Relaxed structures from a DFT study of these cases:
- an O vacancy with added F near the interface of amorphous Al2O3 on amorphous In3GaZn2O8
- an O vacancy near the interface of amorphous Al2O3 on amorphous In3GaZn2O8

They can include metastable forms and reference structures, such as a clean host or a free molecule. Learned potentials proposed many of the starting structures, and made any amorphous part.

A periodic cell (Al52Ga10In30O157Zn20, charge +1, net moment 1 μB), relaxed in r2SCAN:
269
Lattice="11 0 0 0 11 0 0 0 26.1985" pbc="T T T"
O 0.378 10.052 0.121
In 8.272 3.539 0.276
O 7.55 9.546 0.254
O 5.561 7.17 0.612
In 2.597 3.669 0.657
Zn 3.606 0.313 0.778
O 9.344 5.115 1.009
Ga 5.743 5.258 1.049
O 1.215 7.696 0.953
In 9.404 9.005 1.021
Zn 7.449 0.383 1.133
O 5.952 3.179 1.125
In 3.483 7.421 1.095
O 3.856 5.208 1.413
In 0.21 5.9 1.496
Zn 10.944 2.371 1.614
O 9.027 2.154 1.651
O 3.22 9.644 1.73
O 3.291 2.001 1.923
Zn 1.292 9.775 1.955
O 1.013 3.874 2.295
O 5.935 0.119 2.409
O 9.48 7.427 2.373
O 8.86 10.493 2.492
O 0.819 0.761 2.561
O 6.555 5.63 2.736
Zn 8.482 5.683 2.671
In 5.347 2.099 2.778
O 3.898 7.245 3.146
Zn 4.123 5.161 3.416
Ga 2.313 1.515 3.468
Zn 8.843 2.732 3.499
Ga 10.273 0.034 3.563
O 0.61 6.475 3.589
O 0.23 9.4 3.609
In 4.254 9.422 3.57
O 7.165 1.956 3.955
O 9.45 4.486 4.001
Ga 10.21 7.689 4.101
O 4.734 3.512 4.181
O 6.132 8.894 4.189
In 7.223 10.68 4.185
O 3.545 0.345 4.255
In 0.652 4.369 4.341
Zn 2.329 7.084 4.35
O 10.033 1.522 4.562
In 6.438 6.866 4.57
O 2.658 5.245 4.816
O 1.784 2.542 4.899
O 8.556 7.135 4.987
O 2.944 8.702 5.223
Zn 1.178 9.468 5.369
O 8.905 10.181 5.481
In 6.31 2.887 5.624
O 6.866 5 5.677
O 10.863 8.064 5.873
Zn 4.303 0.498 6.038
O 6.338 0.467 5.989
In 8.97 4.976 6.064
In 3.147 3.892 6.228
O 5.128 6.902 6.238
O 0.12 4.842 6.304
In 9.178 1.063 6.454
Zn 1.205 1.567 6.544
O 4.521 2.369 6.607
O 8.129 2.951 6.737
In 8.906 8.411 6.828
O 1.156 10.642 6.847
Zn 0.394 6.559 7.088
In 3.903 8.253 7.128
Zn 5.868 5.485 7.317
O 10.625 2.024 7.484
O 9.372 6.421 7.641
O 4.289 10.3 7.603
O 2.137 2.82 7.747
O 1.797 7.754 7.861
O 7.171 8.726 7.935
In 6.434 10.754 8.003
O 4.179 4.712 8.074
Ga 0.946 9.464 8.218
O 8.377 0.536 8.348
In 4.011 2.537 8.712
In 7.789 2.771 8.843
O 10.185 9.139 8.764
O 5.961 1.709 8.912
O 6.838 4.828 8.905
In 0.388 3.017 9.105
Zn 8.653 5.594 9.249
O 4.386 8.024 9.229
O 9.451 3.845 9.694
Zn 2.293 7.501 9.813
O 1.826 9.647 9.836
In 6.578 8.15 9.881
In 3.966 10.105 9.871
O 3.273 1.072 10.011
In 4.835 5.206 10.055
In 9.275 0.067 10.153
O 6.095 10.19 10.158
Ga 10.168 8.048 10.328
O 10.869 1.327 10.354
O 1.856 3.741 10.38
O 8.513 7.2 10.393
O 0.538 6.896 10.594
Zn 1.508 0.431 10.671
O 4.644 3.252 10.72
Zn 5.97 1.644 10.925
O 7.966 1.661 10.854
O 3.217 6.315 11.056
O 6.024 6.508 11.148
O 9.866 9.516 11.498
Ga 3.009 2.754 11.569
In 1.439 5.311 11.832
In 9.227 2.952 11.85
O 3.733 9.546 12.003
Zn 7.878 6.393 12.135
O 2.097 1.304 12.322
In 4.494 7.491 12.297
O 10.854 4 12.398
O 7.934 4.528 12.565
O 5.311 1.244 12.683
O 6.244 8.588 12.679
O 2.899 4.085 12.849
Zn 5.516 10.361 12.802
O 10.006 1.41 13.294
Ga 9.918 8.98 13.286
O 8.7 7.579 13.481
Ga 0.826 1.46 13.599
In 2.456 9.49 13.644
O 0.623 8.401 13.721
O 0.907 5.678 13.999
O 3.4 7.551 14.006
Al 10.946 4.241 14.122
Ga 5.88 2.076 14.198
O 5.673 3.921 14.239
Al 7.528 4.234 14.262
Zn 3.843 4.522 14.359
O 7.691 2.43 14.461
In 7.13 8.519 14.575
O 1.311 10.975 14.578
O 0.9 2.901 14.742
O 6.344 10.47 14.672
O 9.401 9.941 14.808
Al 0.746 7.105 14.931
O 9.421 4.533 14.959
In 9.133 1.101 15.213
O 7.265 5.727 15.337
O 3.05 9.408 15.729
O 10.2 7.268 15.84
Al 3.63 7.655 15.85
O 5.229 1.595 15.924
O 4.038 5.782 15.906
Al 8.965 5.978 15.921
O 5.609 7.7 15.946
O 1.907 6.902 16.217
Al 6.134 0.087 16.282
O 2.979 3.544 16.299
Al 9.757 8.972 16.29
Al 1.8 10.55 16.269
Al 5.763 5.868 16.385
Al 1.192 2.671 16.498
O 8.071 8.492 16.619
O 10.359 2.099 16.719
Al 2.362 5.214 16.699
O 7.813 0.428 16.797
O 2.01 1.169 16.9
O 0.265 9.743 16.944
Al 4.522 2.894 16.952
O 0.616 4.335 17.084
O 5.727 4.201 17.234
O 5.487 9.877 17.395
Al 9.764 3.607 17.463
O 8.875 5.181 17.502
Al 6.528 8.302 17.479
O 8.027 2.915 17.876
O 3.838 7.782 17.861
O 6.618 6.429 17.97
Al 7.262 4.496 18.124
O 2.566 10.288 18.229
Al 4.066 9.44 18.326
Al 7.9 1.253 18.352
O 4.175 2.05 18.45
O 2.526 5.338 18.456
Al 2.508 1.166 18.718
Al 0.81 9.654 18.677
O 1.402 2.611 18.855
Al 2.685 7.001 18.937
Al 1.091 4.413 19.105
O 6.449 0.636 19.182
O 1.305 8.036 19.176
O 6.814 8.586 19.238
O 10.161 3.544 19.277
O 10.137 9.131 19.303
O 9.307 0.927 19.39
O 0.018 5.787 19.524
O 0.766 0.249 19.578
Al 10.863 1.899 19.575
Al 7.205 6.859 19.688
O 7.504 4.787 19.896
Al 10.653 7.485 19.948
Al 5.036 1.576 19.95
Al 9.42 5.1 20.077
O 8.905 6.87 20.094
O 4.511 9.412 20.128
Al 6.361 10.039 20.267
Al 9.46 10.397 20.277
O 3.321 0.916 20.42
O 3.405 6.833 20.539
O 5.902 6.432 20.847
O 5.891 2.878 20.934
O 1.829 4.351 20.913
O 7.946 10.259 21.08
Al 4.805 7.816 21.242
O 0.411 1.952 21.325
Al 6.094 4.69 21.299
O 5.535 0.399 21.405
Al 0.945 0.239 21.451
Al 3.771 10.511 21.503
Al 2.941 5.535 21.629
O 2.049 9.863 21.575
O 0.155 7.485 21.664
O 10.401 10.456 21.748
O 9.748 4.801 21.825
O 6.154 8.796 21.939
Al 1.363 3.153 22.115
O 4.346 4.591 22.185
Al 6.423 1.738 22.253
Al 1.719 8.187 22.375
O 3.641 8.34 22.559
Al 7.525 9.559 22.632
O 8.125 2.187 22.718
Al 0.157 5.861 22.665
O 7.136 4.822 22.825
O 1.949 6.375 22.819
Al 8.69 3.911 22.928
O 2.742 2.435 23.022
O 3.938 10.925 23.329
O 0.672 4.135 23.359
Al 10.481 10.047 23.432
O 0.986 0.421 23.48
Al 4.128 3.433 23.516
O 8.98 8.954 23.455
O 7.002 0.023 23.604
O 5.568 2.398 23.673
Al 2.629 0.901 23.925
O 0.727 8.806 23.91
O 4.998 6.412 24.043
Al 8.302 1.185 24.224
Al 6.546 5.758 24.238
O 10.277 6.248 24.159
Al 4.21 7.913 24.154
Al 9.202 7.511 24.437
Al 5.367 10.787 24.39
O 9.774 0.301 24.573
O 9.293 3.684 24.572
O 7.544 7.141 24.83
O 5.435 9.079 24.769
Al 0.022 4.009 24.977
Al 0.456 0.693 25.343
O 4.012 3.409 25.292
O 2.959 8.162 25.349
O 2.271 0.747 25.611
O 7.426 1.764 25.634
Al 5.628 2.51 25.614
O 6.613 4.669 25.613
Al 1.268 8.587 25.582
O 5.071 0.777 25.795
O 0.263 2.394 25.842
Al 6.543 8.254 25.869
O 1.123 4.929 26.019

A periodic cell (Al52Ga10In30O157Zn20, charge +2), relaxed in r2SCAN:
269
Lattice="11 0 0 0 11 0 0 0 26.1985" pbc="T T T"
O 7.62 9.525 0.256
In 8.254 3.6 0.372
O 0.266 10.021 0.354
O 5.555 7.232 0.583
In 2.608 3.713 0.67
Zn 3.634 0.338 0.817
Zn 6.912 0.294 0.791
O 9.283 5.28 0.941
Ga 5.738 5.325 1.034
O 1.264 7.58 1.006
O 5.947 3.245 1.132
In 3.477 7.479 1.078
In 9.361 9.3 1.307
O 3.855 5.264 1.387
In 0.201 5.842 1.513
Zn 0.042 2.343 1.691
O 9.163 2.341 1.693
O 3.211 9.651 1.747
O 3.285 2.028 1.929
Zn 1.339 9.933 2.1
O 1.059 3.925 2.314
O 9.495 7.553 2.343
O 5.821 0.159 2.391
O 0.837 0.799 2.719
O 6.561 5.702 2.713
Zn 8.485 5.781 2.658
O 8.828 10.705 2.69
In 5.341 2.176 2.789
O 3.913 7.279 3.139
Zn 4.118 5.229 3.418
Ga 2.36 1.569 3.53
Zn 8.856 2.786 3.527
O 0.588 6.495 3.6
In 4.271 9.454 3.584
O 0.214 9.435 3.65
Ga 10.232 0.057 3.854
O 7.149 2.021 3.947
O 9.45 4.58 3.987
Ga 10.225 7.718 4.11
O 4.728 3.583 4.184
O 6.169 8.96 4.165
In 7.213 10.774 4.167
O 3.589 0.385 4.281
Zn 2.321 7.121 4.325
In 0.652 4.397 4.373
In 6.449 6.928 4.566
O 10.068 1.68 4.659
O 2.651 5.296 4.83
O 1.817 2.602 4.941
O 8.566 7.215 4.977
O 2.96 8.726 5.216
Zn 1.204 9.476 5.41
O 9.017 10.294 5.457
In 6.318 2.956 5.63
O 6.878 5.06 5.661
O 10.879 8.088 5.891
O 6.397 0.512 6.006
Zn 4.344 0.536 6.062
In 8.974 5.035 6.065
In 3.159 3.949 6.247
O 5.15 6.956 6.232
O 0.113 4.864 6.33
In 9.159 1.159 6.511
Zn 1.213 1.611 6.576
O 4.539 2.412 6.604
O 8.121 3.03 6.771
In 8.944 8.468 6.844
O 1.195 10.678 6.861
Zn 0.407 6.582 7.108
In 3.911 8.281 7.136
Zn 5.886 5.54 7.316
O 10.647 2.03 7.552
O 9.377 6.466 7.643
O 4.318 10.325 7.604
O 2.15 2.872 7.763
O 1.812 7.786 7.867
O 7.203 8.765 7.935
In 6.449 10.78 8.026
O 4.197 4.755 8.065
Ga 0.962 9.5 8.23
O 8.383 0.567 8.378
In 4.019 2.562 8.711
O 10.2 9.169 8.767
O 5.965 1.733 8.918
In 7.776 2.821 8.878
O 6.842 4.873 8.905
In 0.395 3.061 9.137
Zn 8.665 5.627 9.247
O 4.407 8.046 9.23
O 9.449 3.882 9.714
Zn 2.296 7.525 9.822
O 1.838 9.667 9.849
In 6.592 8.168 9.887
In 3.978 10.121 9.886
O 3.282 1.087 9.998
In 4.833 5.231 10.052
In 9.285 0.102 10.183
O 6.106 10.207 10.174
Ga 10.176 8.071 10.329
O 10.872 1.369 10.399
O 1.863 3.775 10.397
O 8.52 7.225 10.398
O 0.544 6.918 10.602
Zn 1.516 0.46 10.66
O 4.649 3.273 10.716
Zn 5.969 1.66 10.932
O 7.964 1.691 10.868
O 3.221 6.339 11.057
O 6.035 6.513 11.15
O 9.883 9.529 11.508
Ga 3.017 2.775 11.569
In 9.243 2.968 11.857
In 1.448 5.341 11.852
O 3.743 9.54 12.013
Zn 7.886 6.386 12.131
O 2.124 1.313 12.315
In 4.508 7.488 12.306
O 10.844 4.053 12.408
O 7.954 4.531 12.598
O 5.311 1.241 12.682
O 6.259 8.585 12.671
O 2.915 4.11 12.839
Zn 5.527 10.357 12.795
O 10.015 1.403 13.274
Ga 9.933 8.956 13.284
O 8.716 7.558 13.482
Ga 0.832 1.439 13.569
In 2.462 9.468 13.647
O 0.631 8.38 13.752
O 3.399 7.533 14.013
Al 10.959 4.24 14.134
O 0.94 5.664 14.052
Ga 5.892 2.053 14.2
O 5.682 3.901 14.262
Al 7.532 4.212 14.28
Zn 3.85 4.493 14.36
O 7.702 2.411 14.459
In 7.143 8.507 14.563
O 1.322 10.963 14.566
O 0.93 2.889 14.698
O 6.348 10.451 14.665
O 9.398 9.916 14.799
O 9.458 4.489 15.038
Al 0.758 7.093 14.975
In 9.136 1.065 15.185
O 7.292 5.694 15.359
Al 3.638 7.625 15.847
O 3.044 9.377 15.752
O 5.244 1.562 15.922
O 4.038 5.758 15.908
O 10.207 7.251 15.873
O 5.607 7.667 15.931
Al 8.98 5.957 15.963
Al 6.145 0.056 16.281
O 3.003 3.51 16.264
O 1.913 6.875 16.277
Al 9.742 8.958 16.289
Al 1.797 10.536 16.258
Al 1.209 2.628 16.433
Al 5.768 5.835 16.369
O 8.062 8.46 16.605
O 10.387 2.052 16.659
Al 2.387 5.165 16.695
O 7.83 0.384 16.783
O 2.047 1.155 16.88
Al 4.543 2.869 16.929
O 0.258 9.73 16.922
O 0.661 4.27 17.085
O 5.735 4.173 17.214
Al 9.774 3.553 17.4
O 5.479 9.841 17.384
Al 6.52 8.263 17.462
O 8.908 5.156 17.553
O 8.041 2.887 17.822
O 6.624 6.391 17.948
O 3.836 7.742 17.875
Al 7.263 4.459 18.101
O 2.537 10.28 18.237
Al 7.904 1.23 18.325
Al 4.038 9.416 18.291
O 4.193 2.066 18.445
O 2.552 5.27 18.47
Al 0.77 9.622 18.648
Al 2.568 1.165 18.685
O 1.405 2.516 18.909
Al 2.623 6.958 18.867
O 6.428 0.632 19.121
Al 1.077 4.332 19.068
O 10.196 3.482 19.214
O 1.287 8.026 19.19
O 6.806 8.534 19.22
O 10.083 9.067 19.252
O 9.297 0.908 19.37
O 0.041 5.758 19.469
O 0.657 0.127 19.626
Al 10.861 1.828 19.605
Al 7.187 6.803 19.667
Al 5.057 1.575 19.946
O 7.486 4.752 19.874
Al 10.604 7.441 19.914
Al 9.428 5.032 19.966
O 8.892 6.801 20.092
O 4.502 9.38 20.084
Al 6.354 10.029 20.181
Al 9.471 10.364 20.25
O 3.329 0.897 20.384
O 3.193 6.886 20.595
O 5.804 6.364 20.774
O 1.82 4.237 20.91
O 5.903 2.849 20.955
O 7.918 10.315 20.991
Al 4.842 7.81 21.208
Al 6.132 4.639 21.305
O 5.533 0.381 21.365
O 0.399 1.788 21.392
Al 0.891 0.05 21.451
O 2.096 9.76 21.505
Al 3.805 10.514 21.452
Al 2.944 5.401 21.612
O 0.206 7.45 21.623
O 9.858 4.642 21.652
Al 1.986 7.917 21.825
O 10.35 10.308 21.786
O 6.156 8.798 21.866
Al 1.335 3.036 22.11
O 4.333 4.518 22.23
Al 6.488 1.695 22.283
Al 0.153 5.743 22.549
O 3.694 8.271 22.515
Al 7.437 9.692 22.552
O 8.14 2.333 22.685
O 7.184 4.913 22.808
O 1.931 6.268 22.762
Al 8.801 4.096 22.96
O 2.657 2.271 23.079
O 8.774 8.963 23.346
O 3.942 10.868 23.3
O 0.655 4.031 23.357
O 6.989 0.166 23.521
Al 4.061 3.307 23.512
Al 10.288 9.973 23.515
O 0.958 0.005 23.599
O 5.536 2.35 23.675
O 9.855 5.925 23.78
Al 2.561 0.691 23.942
O 5.054 6.527 24.091
Al 6.588 5.821 24.237
Al 9.274 7.487 24.166
Al 4.184 7.997 24.163
Al 8.494 1.547 24.265
Al 5.394 10.871 24.335
O 10.815 8.457 24.54
O 9.743 0.336 24.623
O 9.33 3.372 24.591
O 5.46 9.155 24.772
O 7.667 7.141 24.886
Al 0.074 3.784 24.984
O 3.98 3.383 25.288
O 2.823 8.273 25.262
Al 0.435 0.546 25.441
O 2.272 0.522 25.639
Al 5.656 2.614 25.591
O 6.591 4.656 25.568
O 7.414 1.835 25.652
Al 1.133 8.52 25.725
O 5.147 0.785 25.833
Al 6.597 8.25 25.806
O 0.393 2.261 25.892
O 1.042 4.86 25.985

A periodic cell (Al52Ga10In30O157Zn20, charge +2), relaxed in r2SCAN:
269
Lattice="11 0 0 0 11 0 0 0 26.1985" pbc="T T T"
In 8.245 3.61 0.266
O 7.621 9.688 0.298
O 5.603 7.366 0.605
In 2.655 3.734 0.711
O 10.88 10.21 0.651
O 1.248 7.881 0.944
O 5.973 3.269 1.034
Ga 5.794 5.466 1.003
Zn 4.144 0.202 1.147
O 9.445 5.06 1.076
In 3.492 7.535 1.06
Zn 7.535 0.593 1.169
O 3.912 5.317 1.376
In 0.264 5.998 1.421
In 9.245 9.178 1.399
O 9.032 2.16 1.599
Zn 10.98 2.382 1.721
O 3.212 9.674 1.83
O 3.328 2.01 1.948
Zn 1.277 9.889 2.076
O 5.871 0.328 2.246
O 1.068 3.902 2.297
O 9.495 7.432 2.355
O 0.812 0.807 2.748
O 6.592 5.726 2.715
Zn 8.518 5.656 2.671
In 5.389 2.323 2.764
O 8.717 10.672 2.76
O 3.844 7.276 3.146
Zn 4.13 5.273 3.418
Ga 2.365 1.538 3.523
Zn 8.848 2.738 3.492
O 0.599 6.487 3.548
O 0.159 9.413 3.678
In 4.168 9.361 3.717
Ga 10.213 0.042 3.841
O 7.138 2.016 3.97
O 9.45 4.497 4.023
Ga 10.225 7.676 4.132
O 6.132 8.963 4.121
O 4.769 3.65 4.201
O 3.562 0.332 4.319
In 0.662 4.376 4.332
In 7.163 10.765 4.254
Zn 2.275 7.089 4.375
In 6.494 6.925 4.573
O 10.024 1.651 4.652
O 2.648 5.271 4.821
O 1.828 2.58 4.943
O 8.573 7.23 4.995
O 2.89 8.672 5.303
Zn 1.146 9.483 5.441
O 8.992 10.271 5.511
In 6.311 2.962 5.66
O 6.916 5.058 5.681
O 10.89 8.039 5.907
O 6.367 0.511 6.048
Zn 4.318 0.531 6.098
In 9.006 4.953 6.11
O 5.167 6.963 6.218
In 3.127 3.95 6.268
O 0.151 4.867 6.294
In 9.179 1.131 6.544
Zn 1.211 1.614 6.585
O 4.521 2.414 6.6
O 8.107 2.993 6.795
In 8.956 8.433 6.88
O 1.132 10.679 6.897
Zn 0.419 6.555 7.139
In 3.912 8.236 7.188
Zn 5.896 5.541 7.315
O 10.635 2.136 7.5
O 4.318 10.291 7.619
O 9.392 6.414 7.66
O 2.152 2.853 7.79
O 1.814 7.758 7.909
O 7.211 8.742 7.966
O 4.196 4.763 8.052
In 6.46 10.758 8.055
Ga 0.96 9.477 8.26
O 8.398 0.555 8.415
In 4.024 2.546 8.718
O 10.203 9.114 8.775
O 5.967 1.718 8.926
In 7.777 2.804 8.908
O 6.837 4.856 8.907
In 0.387 3.04 9.164
Zn 8.657 5.605 9.272
O 4.434 8.016 9.259
O 9.443 3.862 9.754
Zn 2.272 7.507 9.867
In 6.604 8.158 9.933
O 1.843 9.637 9.873
In 3.985 10.097 9.896
O 3.292 1.06 9.995
In 4.821 5.229 10.046
In 9.259 0.094 10.245
O 6.117 10.203 10.188
O 10.885 1.317 10.355
O 1.845 3.77 10.421
O 8.518 7.2 10.419
Ga 10.17 8.048 10.353
O 0.53 6.893 10.645
Zn 1.532 0.441 10.675
O 4.637 3.267 10.71
Zn 5.955 1.649 10.943
O 7.955 1.688 10.904
O 3.214 6.318 11.07
O 6.041 6.476 11.164
O 9.87 9.509 11.525
Ga 3.013 2.776 11.581
In 9.227 2.963 11.915
In 1.437 5.323 11.899
O 3.758 9.511 12.007
Zn 7.886 6.37 12.157
O 2.12 1.317 12.315
In 4.525 7.456 12.313
O 10.843 4.026 12.471
O 7.951 4.525 12.633
O 6.277 8.575 12.649
O 5.299 1.23 12.688
Zn 5.522 10.343 12.796
O 2.918 4.096 12.858
O 10.027 1.377 13.28
Ga 9.935 8.942 13.305
O 8.717 7.542 13.5
Ga 0.849 1.431 13.597
In 2.461 9.424 13.62
O 0.63 8.336 13.733
O 3.399 7.489 13.996
O 0.955 5.629 14.101
Ga 5.892 2.035 14.206
Al 10.966 4.209 14.205
O 5.68 3.879 14.277
Al 7.521 4.194 14.311
O 7.71 2.39 14.448
Zn 3.845 4.466 14.386
O 1.325 10.916 14.529
In 7.143 8.502 14.563
O 6.337 10.439 14.656
O 0.918 2.845 14.762
O 9.394 9.906 14.811
Al 0.76 7.08 14.987
O 9.451 4.464 15.097
In 9.16 1.066 15.206
O 7.28 5.678 15.372
O 3.087 9.363 15.699
Al 3.652 7.611 15.831
O 5.242 1.558 15.929
O 4.035 5.748 15.906
O 10.212 7.24 15.873
O 5.617 7.652 15.921
Al 8.962 5.972 15.977
Al 1.831 10.505 16.218
Al 6.141 0.049 16.272
O 2.992 3.509 16.283
O 1.927 6.895 16.278
Al 9.754 8.944 16.3
Al 5.757 5.822 16.385
Al 1.213 2.623 16.531
O 8.072 8.428 16.6
O 10.375 2.056 16.718
Al 2.361 5.168 16.682
O 7.821 0.386 16.769
O 2.058 1.115 16.839
Al 4.526 2.858 16.946
O 0.293 9.702 16.872
O 0.628 4.327 17.04
O 5.718 4.168 17.245
Al 9.765 3.608 17.373
O 5.508 9.825 17.375
Al 6.532 8.246 17.461
O 8.889 5.195 17.571
O 8.03 2.911 17.805
O 3.871 7.724 17.86
O 6.61 6.389 17.966
Al 7.257 4.473 18.127
O 2.577 10.229 18.178
Al 7.885 1.254 18.298
Al 4.073 9.394 18.279
O 4.15 2.031 18.439
O 2.542 5.273 18.454
Al 0.804 9.608 18.595
Al 2.5 1.109 18.666
O 1.39 2.562 18.73
Al 2.64 6.957 18.844
O 6.414 0.653 19.114
Al 1.08 4.35 19.075
O 1.282 7.999 19.134
O 10.182 3.514 19.205
O 6.832 8.542 19.216
O 10.097 9.075 19.171
O 9.301 0.894 19.296
O 0.768 0.206 19.445
Al 10.851 1.849 19.486
O 0.052 5.755 19.524
Al 7.202 6.809 19.679
Al 5.014 1.578 19.933
O 7.502 4.759 19.904
Al 10.622 7.456 19.907
Al 9.436 5.048 20.016
O 8.905 6.825 20.097
O 4.531 9.38 20.067
Al 6.34 10.04 20.169
Al 9.409 10.346 20.154
O 3.274 0.898 20.393
O 3.22 6.878 20.567
O 5.824 6.367 20.79
O 5.884 2.863 20.937
O 1.868 4.179 20.881
O 7.895 10.351 20.973
O 0.411 1.847 21.227
Al 4.854 7.806 21.206
Al 0.952 0.09 21.3
Al 6.13 4.656 21.346
O 2.101 9.691 21.317
O 5.497 0.386 21.357
Al 3.764 10.486 21.425
Al 2.954 5.378 21.576
O 0.22 7.478 21.615
O 10.382 10.334 21.579
O 9.825 4.707 21.739
Al 2 7.91 21.782
O 6.177 8.792 21.862
Al 1.337 3.002 22.107
Al 6.436 1.704 22.236
O 4.341 4.516 22.241
O 3.702 8.278 22.502
Al 7.474 9.67 22.531
Al 0.175 5.792 22.607
O 8.112 2.273 22.681
O 1.961 6.262 22.715
O 7.224 4.894 22.848
Al 8.774 3.963 22.94
O 0.983 0.13 23.148
O 2.632 2.259 23.178
O 0.676 4.035 23.346
O 8.903 9.071 23.266
Al 10.432 10.11 23.328
O 3.869 10.837 23.265
O 6.981 0.145 23.514
Al 4.041 3.309 23.528
O 5.514 2.322 23.66
Al 2.441 0.588 23.933
O 10.094 6.141 23.951
O 5.214 6.575 24.03
Al 4.277 7.991 24.127
Al 8.323 1.336 24.201
Al 6.771 5.949 24.246
Al 9.46 7.695 24.203
Al 5.323 10.888 24.29
O 9.785 0.399 24.516
O 10.985 8.765 24.506
O 9.366 3.473 24.595
O 5.501 9.199 24.73
O 7.8 7.343 24.89
Al 0.115 3.823 24.986
O 4.011 3.455 25.297
O 2.958 8.198 25.264
O 1.836 10.802 25.454
O 7.357 1.803 25.611
Al 5.563 2.486 25.598
Al 1.367 8.929 25.631
Al 0.17 0.528 25.678
O 4.84 0.822 25.695
O 6.782 4.928 25.674
Al 6.649 8.393 25.817
O 0.493 2.251 25.919
O 1.113 4.887 25.998
